Relaxed surfaces of Sc5B4N2H2 (R-3m)

Miller indices refer to the conventional cell with roughly a = 3.2 Å, c = 45.2 Å. A slab's termination, or an adsorbate's site, needn't be the most stable one. Unless it was free, the lattice is the bulk crystal's, which may come from another functional.

A (0001) slab (4 B, 2 H, 2 N and 5 Sc atoms), relaxed in r2SCAN:
13
Lattice="3.1763 0 0 -1.5882 2.7508 0 0 0 28.8042" pbc="T T F"
H 0 0 7.319
Sc 1.588 0.917 8.376
N 0 1.834 9.515
Sc 0 0 10.884
B 1.588 0.917 12.633
B 0 1.834 12.664
Sc 0 0 14.402
B 1.588 0.917 16.14
B 0 1.834 16.172
Sc 0 0 17.92
N 1.588 0.917 19.289
Sc 0 1.834 20.428
H 0 0 21.485

A (0 1 -1 11) slab (20 B, 10 H, 10 N and 25 Sc atoms), relaxed in r2SCAN:
65
Lattice="3.1763 0 0 1.5882 18.1575 0 0 0 25.4752" pbc="T T F"
H 3.176 5.836 7.019
Sc 1.588 4.5 7.694
N 3.176 3.029 7.807
Sc 1.588 1.393 7.902
B 1.588 17.594 7.941
B 3.176 13.183 8.225
Sc 1.588 15.076 8.184
B 3.176 17.059 8.415
Sc 3.176 7.63 8.484
N 1.588 9.097 8.457
Sc 3.176 10.674 8.522
H 1.588 6.301 8.714
B 1.588 12.653 8.759
H 1.588 4.275 9.633
Sc 3.176 3.026 10.025
B 3.177 16.021 9.981
N 1.588 1.508 10.131
Sc 1.589 18.07 10.237
B 1.588 11.602 10.271
Sc 3.176 13.575 10.543
N 3.176 7.507 10.674
Sc 1.588 9.101 10.723
B 1.588 15.52 10.704
Sc 1.588 5.993 10.762
B 3.176 11.062 10.986
H 3.176 4.752 11.093
H 3.177 2.714 12.025
B 1.588 14.546 12.247
Sc 1.588 1.494 12.369
B 3.176 10.072 12.497
Sc 3.177 16.539 12.484
N 1.588 18.123 12.47
Sc 1.588 12.045 12.738
N 1.588 5.968 13.005
Sc 3.176 7.552 12.992
B 3.176 14.018 12.978
Sc 3.177 4.44 13.106
B 1.588 9.545 13.228
H 1.588 3.22 13.45
H 1.588 1.182 14.382
B 3.177 13.029 14.489
Sc 1.588 18.098 14.713
B 1.588 8.571 14.772
Sc 1.589 14.99 14.752
N 3.176 16.584 14.801
Sc 3.176 10.516 14.932
Sc 1.588 6.021 15.238
B 1.588 12.489 15.204
N 3.176 4.425 15.344
Sc 1.588 2.907 15.45
B 3.176 8.07 15.494
H 3.176 1.658 15.842
B 1.588 11.438 16.716
H 1.588 17.79 16.761
Sc 3.177 13.417 16.953
N 1.588 14.994 17.018
Sc 3.176 16.461 16.991
B 3.176 7.032 17.06
Sc 1.588 9.014 17.291
B 3.176 10.908 17.251
B 1.588 6.497 17.535
Sc 3.176 4.54 17.574
N 1.588 2.904 17.668
Sc 3.177 1.434 17.781
H 1.588 0.098 18.456

A (10-11) slab (16 B, 8 H, 8 N and 20 Sc atoms), relaxed in r2SCAN:
52
Lattice="3.1763 0 0 -1.5882 15.1263 0 0 0 28.1986" pbc="T T F"
Sc 0 11.562 7.614
N 1.588 10.221 8.452
B 1.588 13.144 8.494
H 0 6.867 9.158
Sc 0 9.074 9.343
B 0 13.286 9.269
Sc 0 0.012 10.018
H 1.588 8.194 10.325
Sc 1.588 11.58 10.318
Sc 1.588 6.181 10.487
B 1.588 1.571 10.98
B 0 13.455 11.091
N 0 10.289 11.194
N 0 5.094 11.426
B 0 1.788 11.695
B 1.588 13.444 11.986
H 1.588 7.107 12.22
Sc 1.588 9.141 12.159
Sc 1.588 3.725 12.324
Sc 1.588 0.099 12.815
Sc 0 11.714 13.017
Sc 0 6.296 13.238
H 0 8.342 13.151
B 0 2.047 13.512
B 1.588 13.565 13.801
N 1.588 10.477 13.996
N 1.588 5.15 14.203
B 1.588 2.062 14.398
B 0 13.579 14.686
H 0 7.284 15.047
Sc 0 9.33 14.961
Sc 0 3.913 15.182
Sc 0 0.401 15.384
Sc 1.588 11.902 15.875
Sc 1.588 6.486 16.04
H 1.588 8.519 15.978
B 1.588 2.183 16.212
B 0 13.838 16.503
N 0 10.533 16.773
N 0 5.338 17.005
B 0 2.172 17.107
B 1.588 14.055 17.219
Sc 1.588 9.445 17.712
Sc 1.588 4.047 17.881
H 1.588 7.433 17.874
Sc 1.588 0.489 18.18
B 0 2.34 18.93
Sc 0 6.553 18.855
H 0 8.759 19.041
B 1.588 2.482 19.705
N 1.588 5.406 19.746
Sc 0 4.065 20.584

A (01-15) slab (16 B, 8 H, 8 N and 20 Sc atoms), relaxed in r2SCAN:
52
Lattice="3.1763 0 0 1.5882 15.7792 0 0 0 25.2808" pbc="T T F"
H 1.588 4.314 7.7
B 1.588 14.543 7.8
Sc 1.588 9.147 7.882
N 3.176 7.703 8.17
B 3.176 14.431 8.212
Sc 3.176 3.223 8.711
Sc 1.588 6.29 8.655
Sc 1.588 12.388 8.747
N 1.588 1.863 9.22
H 3.176 5.165 9.245
B 3.176 10.567 9.195
Sc 3.176 0.341 9.635
B 1.588 10.27 10.02
B 3.176 13.986 10.05
Sc 3.176 8.347 10.381
H 3.176 3.483 10.654
N 1.588 6.828 10.796
B 1.588 13.701 10.889
Sc 1.588 2.399 11.334
Sc 3.176 5.418 11.286
Sc 3.176 11.772 11.323
N 3.176 0.939 11.815
B 1.588 9.813 11.773
H 1.588 4.335 11.938
Sc 3.176 15.227 12.282
B 3.176 9.536 12.624
B 1.588 13.231 12.656
Sc 1.588 7.54 12.999
H 1.588 2.653 13.342
N 3.176 6.049 13.466
B 3.176 12.954 13.508
Sc 1.588 4.588 13.947
Sc 3.176 1.569 13.994
Sc 1.588 10.994 13.958
B 3.176 9.066 14.392
N 1.588 0.159 14.485
H 3.176 3.504 14.626
Sc 1.588 14.42 14.9
B 1.588 8.781 15.231
B 3.176 12.497 15.26
Sc 3.176 6.646 15.646
H 3.176 1.822 16.035
N 1.588 5.124 16.061
B 1.588 12.2 16.086
Sc 3.176 10.379 16.534
Sc 1.588 0.697 16.625
Sc 3.176 3.765 16.57
B 1.588 8.336 17.069
N 1.588 15.064 17.11
Sc 3.176 13.619 17.399
B 3.176 8.224 17.481
H 1.588 2.673 17.581

A (01-18) slab (20 B, 10 H, 10 N and 25 Sc atoms), relaxed in r2SCAN with the first 25 atoms held:
65
Lattice="3.1763 0 0 0 16.786 0 0 0 27.5859" pbc="T T F"
Sc 0 3.98 11.727
B 1.588 5.984 11.682
Sc 1.588 14.629 11.804
N 1.588 2.406 11.982
N 0 13.135 12.098
Sc 0 0.913 12.276
B 0 9.557 12.398
Sc 1.588 11.561 12.352
H 1.588 16.5 12.713
B 1.588 9.129 13.21
B 1.588 5.21 13.345
Sc 0 7.17 13.277
H 1.588 14.625 13.841
Sc 1.588 2.778 14.202
B 0 4.782 14.156
Sc 0 13.426 14.278
N 0 1.204 14.456
N 1.588 11.933 14.572
Sc 0 10.359 14.827
Sc 1.588 16.497 14.75
B 1.588 8.355 14.873
H 0 15.298 15.188
B 0 7.927 15.684
B 0 4.008 15.819
Sc 1.588 5.967 15.751
B 0 11.602 7.791
B 1.588 11.431 8.173
Sc 0 9.278 8.271
H 1.588 0.339 8.552
B 1.588 7.549 8.644
Sc 1.588 5.17 9.316
B 0 7.125 9.285
Sc 0 15.89 9.372
N 0 3.625 9.511
N 1.588 14.459 9.658
Sc 1.588 2.184 9.767
Sc 0 12.876 9.833
B 1.588 10.719 9.925
H 0 0.951 10.201
B 0 10.321 10.707
B 0 6.373 10.907
Sc 1.588 8.364 10.863
H 0 15.852 11.332
H 0 13.423 16.329
Sc 0 1.552 16.639
B 1.588 3.61 16.613
Sc 1.588 12.223 16.825
N 1.588 16.753 16.939
N 0 10.743 17.106
Sc 0 15.263 17.23
B 0 7.164 17.33
Sc 1.588 9.154 17.276
H 1.588 14.072 17.74
B 1.588 6.746 18.092
Sc 0 4.742 18.222
B 1.588 2.777 18.294
B 0 2.298 18.855
H 1.588 12.185 18.893
Sc 1.588 0.373 19.138
Sc 0 10.942 19.289
N 0 15.529 19.423
N 1.588 9.459 19.547
Sc 0 7.961 19.605
Sc 1.588 14.088 19.698
H 0 12.835 20.534

A (0 2 -2 13) slab (32 B, 16 H, 16 N and 40 Sc atoms), relaxed in r2SCAN with the first 46 atoms held:
104
Lattice="3.1763 0 0 1.5882 32.4644 0 0 0 26.2153" pbc="T T F"
B 1.588 10.606 11.094
B 3.176 23.08 11.089
H 1.588 1.181 11.317
Sc 3.176 8.657 11.311
H 1.588 16.134 11.305
Sc 1.588 21.086 11.288
Sc 3.176 28.693 11.333
B 1.588 6.709 11.527
B 1.588 26.698 11.532
N 3.176 19.536 11.662
Sc 3.176 14.972 11.832
Sc 1.588 18.069 12.069
N 1.588 13.506 12.239
B 3.176 6.343 12.369
B 3.176 26.333 12.373
Sc 1.588 4.349 12.567
Sc 3.176 11.956 12.613
H 3.176 16.908 12.596
Sc 1.588 24.384 12.59
H 3.176 31.861 12.584
B 1.588 9.961 12.811
B 3.176 22.436 12.807
N 3.176 2.799 12.941
Sc 1.588 30.699 13.111
Sc 1.588 1.332 13.348
N 3.176 29.233 13.518
B 1.588 22.07 13.648
B 3.176 9.596 13.653
Sc 3.176 20.076 13.847
H 3.176 0.171 13.875
Sc 1.588 7.647 13.869
H 3.176 15.124 13.863
Sc 1.588 27.683 13.892
B 3.176 5.699 14.086
B 3.176 25.688 14.09
N 1.588 18.526 14.22
Sc 1.588 13.962 14.391
Sc 3.176 17.059 14.627
N 3.176 12.496 14.797
B 1.588 5.333 14.927
B 1.588 25.323 14.932
Sc 3.176 3.339 15.126
Sc 3.176 23.374 15.149
H 1.588 30.851 15.143
Sc 1.588 10.946 15.171
H 1.588 15.898 15.155
H 1.588 1.427 7.063
Sc 1.588 6.317 7.629
N 3.176 4.841 7.794
Sc 3.176 0.245 7.993
B 1.588 11.709 8.053
Sc 1.588 3.386 8.166
H 3.176 17.227 8.401
N 3.176 31.299 8.372
B 3.176 11.561 8.465
H 3.176 2.189 8.66
Sc 1.588 9.492 8.8
Sc 1.588 29.694 8.771
Sc 3.176 22.095 8.892
B 3.176 7.638 9.051
N 1.588 20.603 9.082
B 3.176 27.8 9.185
Sc 1.588 16.053 9.32
Sc 3.176 19.154 9.478
N 3.176 14.66 9.711
B 1.588 7.279 9.843
B 1.588 27.364 9.791
H 3.176 0.409 9.95
Sc 3.176 5.321 10.038
Sc 1.588 13.085 10.014
H 1.588 17.965 9.999
Sc 3.176 25.418 10.022
N 1.588 3.766 10.332
B 3.176 10.959 10.267
B 1.588 23.433 10.299
Sc 3.176 31.726 10.541
Sc 3.176 2.319 10.721
N 1.588 30.262 10.938
B 3.176 9.014 15.34
B 1.588 21.435 15.406
N 1.588 1.677 15.453
Sc 3.176 29.633 15.707
Sc 3.176 0.321 15.863
B 1.588 8.651 16.136
N 1.588 28.218 16.075
B 3.176 21.094 16.216
Sc 3.176 6.807 16.384
Sc 3.176 26.685 16.395
H 1.588 14.075 16.458
Sc 1.588 18.951 16.458
B 1.588 24.734 16.607
B 1.588 4.751 16.733
N 3.176 17.388 16.749
H 3.176 31.574 16.767
Sc 3.176 12.898 16.978
Sc 1.588 15.982 17.135
B 3.176 4.603 17.153
B 3.176 24.361 17.285
N 1.588 11.45 17.379
Sc 3.176 9.972 17.562
Sc 1.588 22.657 17.779
B 3.176 20.509 18.011
H 3.176 14.818 18.054
B 1.588 20.366 18.403

A (02-27) slab (32 B, 16 H, 16 N and 40 Sc atoms), relaxed in r2SCAN with the first 45 atoms held:
104
Lattice="3.1763 0 0 1.5882 30.8715 0 0 0 27.1371" pbc="T T F"
Sc 3.176 6.548 11.411
B 1.588 10.977 11.415
Sc 3.176 24.543 11.486
Sc 3.176 16.331 11.615
Sc 1.588 3.455 11.691
B 1.588 29.898 11.687
H 1.588 5.49 12.123
B 1.588 14.397 12.142
N 1.588 23.077 12.112
Sc 3.176 28.012 12.223
N 3.176 2.076 12.335
B 3.176 10.756 12.305
H 3.176 19.662 12.323
Sc 1.588 8.822 12.831
Sc 3.176 21.698 12.756
B 1.588 26.126 12.76
Sc 1.588 0.609 12.96
B 3.176 14.176 13.032
Sc 1.588 18.604 13.036
N 3.176 7.355 13.457
H 1.588 20.64 13.468
B 1.588 29.547 13.487
Sc 1.588 12.29 13.569
H 1.588 3.941 13.669
N 3.176 17.226 13.68
B 3.176 25.905 13.65
Sc 1.588 5.976 14.101
B 3.176 10.405 14.105
Sc 1.588 23.971 14.177
Sc 1.588 15.759 14.306
Sc 3.176 2.883 14.381
B 3.176 29.326 14.377
H 3.176 4.918 14.814
B 3.176 13.825 14.832
N 3.176 22.505 14.802
Sc 1.588 27.44 14.914
N 1.588 1.504 15.025
B 1.588 10.184 14.996
H 1.588 19.09 15.014
Sc 1.588 21.126 15.447
Sc 3.176 8.25 15.522
B 3.176 25.554 15.451
Sc 3.176 0.037 15.651
B 1.588 13.604 15.723
Sc 3.176 18.032 15.726
Sc 1.588 9.988 7.624
H 1.588 5.102 7.92
N 3.176 8.556 8.047
Sc 1.588 13.457 8.297
B 1.588 30.492 8.501
Sc 1.588 7.188 8.669
B 3.176 11.531 8.811
B 3.176 30.412 8.933
Sc 3.176 4.097 9.02
Sc 1.588 25.102 8.969
H 1.588 20.215 9.286
H 3.176 6.096 9.374
N 3.176 23.669 9.394
N 1.588 2.798 9.649
B 1.588 11.301 9.632
B 3.176 14.693 9.562
Sc 1.588 28.432 9.605
Sc 1.588 22.312 10.029
Sc 3.176 1.292 10.214
Sc 3.176 9.393 10.177
B 3.176 26.646 10.151
B 1.588 14.685 10.348
Sc 3.176 19.184 10.386
N 1.588 7.903 10.74
H 3.176 21.212 10.738
B 3.176 30.114 10.813
H 3.176 4.531 10.941
Sc 3.176 12.805 10.951
N 1.588 17.91 11.016
B 1.588 26.422 10.998
N 1.588 6.66 16.118
B 3.176 29.031 16.14
H 3.176 20.056 16.2
Sc 3.176 11.842 16.283
B 1.588 25.339 16.324
H 3.176 3.367 16.398
N 1.588 16.702 16.399
Sc 3.176 5.399 16.753
B 1.588 9.839 16.874
Sc 3.176 15.252 16.932
Sc 3.176 23.296 16.918
B 1.588 28.806 16.986
Sc 1.588 2.268 17.109
B 3.176 9.759 17.336
B 1.588 13.356 17.53
N 1.588 21.793 17.485
Sc 3.176 27.021 17.532
N 3.176 0.911 17.744
H 1.588 4.359 17.848
H 3.176 18.521 17.756
Sc 3.176 20.503 18.12
B 1.588 25.041 18.204
Sc 3.176 30.35 18.168
B 3.176 13.289 18.309
Sc 1.588 17.431 18.496
B 3.176 24.962 18.637
N 3.176 16.108 19.076
H 1.588 19.508 19.227
Sc 1.588 14.602 19.555

A (01-12) slab (16 B, 8 H, 8 N and 20 Sc atoms), relaxed in r2SCAN with the first 21 atoms held:
52
Lattice="3.1763 0 0 0 15.2094 0 0 0 26.6779" pbc="T T F"
B 0 12.384 11.31
H 1.588 5.906 11.446
B 0 0.645 11.731
Sc 1.588 7.972 11.697
Sc 0 4.916 12.25
B 1.588 12.242 12.216
H 0 6.981 12.501
B 1.588 0.504 12.638
Sc 0 10.363 12.911
N 1.588 3.599 13.014
Sc 0 13.883 13.339
N 1.588 8.957 13.664
Sc 0 2.194 13.767
B 1.588 12.052 14.04
H 0 5.575 14.177
Sc 0 7.641 14.428
B 1.588 0.314 14.462
B 0 11.911 14.947
Sc 1.588 4.584 14.98
H 1.588 6.65 15.231
B 0 0.172 15.368
Sc 0 11.053 7.623
Sc 0 14.562 7.975
N 1.588 9.664 8.173
H 0 6.212 8.356
B 1.588 12.696 8.668
Sc 0 8.358 8.916
B 1.588 0.695 9.119
Sc 1.588 5.309 9.546
B 0 12.543 9.506
H 1.588 7.333 9.718
B 0 0.761 9.908
Sc 1.588 10.693 10.218
N 0 4.057 10.265
Sc 1.588 14.162 10.685
Sc 1.588 2.551 10.906
N 0 9.265 10.913
Sc 1.588 9.901 15.691
N 0 3.312 15.765
Sc 1.588 13.666 16.086
Sc 1.588 1.917 16.427
N 0 8.471 16.392
B 0 11.702 16.831
H 1.588 5.238 16.951
Sc 1.588 7.236 17.133
B 0 0.081 17.191
B 1.588 11.655 17.286
Sc 0 4.228 17.789
B 1.588 0.087 17.973
H 0 6.355 18.329
N 1.588 2.96 18.485
Sc 0 1.504 19.097

A (02-21) slab (32 B, 16 H, 16 N and 40 Sc atoms), relaxed in r2SCAN with the first 53 atoms held:
104
Lattice="3.1763 0 0 -1.5882 30.2108 0 0 0 28.8627" pbc="T T F"
Sc 1.588 30.044 11.682
Sc 0 3.377 11.789
H 0 6.782 11.893
Sc 0 8.862 11.956
B 0 13.161 12.087
B 0 16.657 12.193
N 0 19.773 12.287
N 0 25.168 12.451
B 0 28.284 12.546
B 1.588 1.568 12.652
Sc 1.588 5.868 12.782
H 1.588 7.948 12.846
Sc 1.588 11.352 12.949
Sc 1.588 14.897 13.057
Sc 1.588 18.441 13.164
H 1.588 21.846 13.268
Sc 1.588 23.926 13.331
B 1.588 28.225 13.461
B 0 1.509 13.567
N 0 4.626 13.662
N 0 10.02 13.826
B 0 13.137 13.921
B 0 16.632 14.027
Sc 0 20.931 14.157
H 0 23.011 14.22
Sc 0 26.416 14.324
Sc 0 29.96 14.431
Sc 1.588 3.294 14.539
H 1.588 6.698 14.642
Sc 1.588 8.778 14.706
B 1.588 13.078 14.836
B 1.588 16.573 14.942
N 1.588 19.689 15.037
N 1.588 25.084 15.201
B 1.588 28.2 15.295
B 0 1.485 15.401
Sc 0 5.784 15.532
H 0 7.864 15.595
Sc 0 11.269 15.698
Sc 0 14.813 15.806
Sc 0 18.358 15.914
H 0 21.762 16.017
Sc 0 23.842 16.08
B 0 28.142 16.211
B 1.588 1.426 16.317
N 1.588 4.542 16.412
N 1.588 9.937 16.575
B 1.588 13.053 16.67
B 1.588 16.548 16.776
Sc 1.588 20.848 16.907
H 1.588 22.928 16.97
Sc 1.588 26.332 17.073
Sc 1.588 29.877 17.181
Sc 1.588 11.636 7.602
N 0 10.217 8.329
B 0 13.158 8.601
H 1.588 6.78 8.792
Sc 0 26.614 8.998
Sc 0 30.176 9.009
Sc 1.588 9.002 9.127
B 1.588 13.242 9.378
N 1.588 25.278 9.682
B 1.588 28.358 9.864
B 0 1.441 10.019
H 0 8.014 10.049
Sc 0 5.965 10.063
H 0 21.809 10.202
Sc 0 11.436 10.281
Sc 0 15.051 10.3
Sc 0 24.047 10.546
B 0 28.291 10.722
B 1.588 1.558 10.808
N 1.588 4.834 10.919
N 1.588 10.068 11.053
B 1.588 13.254 11.203
B 1.588 16.532 11.424
Sc 1.588 20.981 11.445
H 1.588 23.069 11.428
Sc 1.588 26.512 11.609
Sc 0 3.236 17.206
H 0 6.658 17.425
Sc 0 8.733 17.418
B 0 13.178 17.438
B 0 16.457 17.66
N 0 19.645 17.81
N 0 24.856 17.945
B 1.588 1.461 18.127
B 0 28.093 18.147
Sc 1.588 5.679 18.343
Sc 1.588 14.66 18.562
Sc 1.588 18.274 18.582
B 1.588 28.083 18.631
H 1.588 7.912 18.667
H 1.588 21.694 18.814
Sc 1.588 23.747 18.802
B 0 1.539 18.901
N 0 4.477 19.147
B 0 16.468 19.484
Sc 0 20.708 19.738
Sc 1.588 3.064 19.89
H 0 22.919 20.071
B 1.588 16.551 20.262
N 1.588 19.49 20.535
Sc 0 18.074 21.262

A (11-26) slab (28 B, 14 H, 14 N and 35 Sc atoms), relaxed in r2SCAN:
91
Lattice="5.5015 0 0 1.8338 15.4289 0 0 0 25.8731" pbc="T T F"
Sc 5.265 3.292 7.597
N 3.578 4.582 7.825
H 5.452 6.78 7.795
Sc 1.917 5.88 7.977
H 1.883 7.979 8.033
B 6.609 13.331 8.237
B 2.656 13.462 8.21
Sc 4.568 15.208 8.317
Sc 5.401 8.772 8.523
B 0.826 1.464 8.854
B 4.602 1.504 8.886
N 3.766 9.952 8.896
Sc 2.088 11.316 9.032
Sc 2.689 3.098 9.065
N 0.879 4.441 9.155
Sc 4.597 5.599 9.417
B 5.507 13.147 9.465
B 3.722 13.18 9.471
H 2.733 6.457 9.61
H 4.588 7.61 9.829
Sc 1.828 14.869 9.936
Sc 2.721 8.499 9.979
N 6.435 9.686 10.171
B 3.642 1.046 10.282
B 1.796 1.091 10.291
Sc 4.646 10.965 10.539
Sc 5.452 2.849 10.687
N 3.628 4.114 10.875
B 2.771 12.725 11.01
B 6.451 12.767 11.002
Sc 1.819 5.32 11.093
H 5.46 6.122 11.213
H 1.857 7.323 11.447
Sc 4.584 14.468 11.398
Sc 5.509 8.135 11.614
B 0.9 0.737 11.834
B 4.559 0.771 11.84
N 3.685 9.34 11.863
Sc 1.87 10.639 12.12
Sc 2.722 2.534 12.195
N 0.903 3.8 12.449
B 3.693 12.404 12.519
B 5.521 12.376 12.511
Sc 4.57 4.979 12.681
H 2.731 5.82 12.833
Sc 1.834 14.121 12.937
H 4.604 6.993 13.04
Sc 2.766 7.834 13.192
B 1.814 0.438 13.362
B 3.642 0.41 13.354
N 6.433 9.013 13.424
Sc 4.614 10.279 13.678
Sc 5.465 2.174 13.754
N 3.651 3.473 14.01
B 2.777 12.043 14.033
B 6.436 12.076 14.039
Sc 1.826 4.678 14.259
H 5.478 5.49 14.426
Sc 4.585 13.774 14.475
H 1.875 6.692 14.66
Sc 5.516 7.494 14.78
B 0.884 0.046 14.871
B 4.565 0.088 14.863
N 3.707 8.699 14.998
Sc 1.884 9.964 15.186
Sc 2.69 1.848 15.334
B 5.539 11.722 15.582
B 3.693 11.768 15.591
N 0.9 3.127 15.702
Sc 4.614 4.314 15.894
Sc 1.84 13.374 15.937
H 2.748 5.203 16.044
H 4.603 6.357 16.263
B 3.662 15.095 16.409
B 5.447 15.062 16.402
Sc 2.738 7.214 16.456
N 6.457 8.372 16.718
Sc 5.248 1.497 16.841
Sc 4.646 9.716 16.808
N 3.57 2.862 16.977
B 2.733 11.309 16.987
B 6.51 11.349 17.019
Sc 1.934 4.042 17.35
Sc 4.601 13.034 17.556
B 2.56 14.911 17.636
B 6.513 14.78 17.663
H 5.453 4.834 17.84
Sc 5.419 6.933 17.896
N 3.758 8.231 18.048
H 1.884 6.033 18.078
Sc 2.07 9.522 18.276
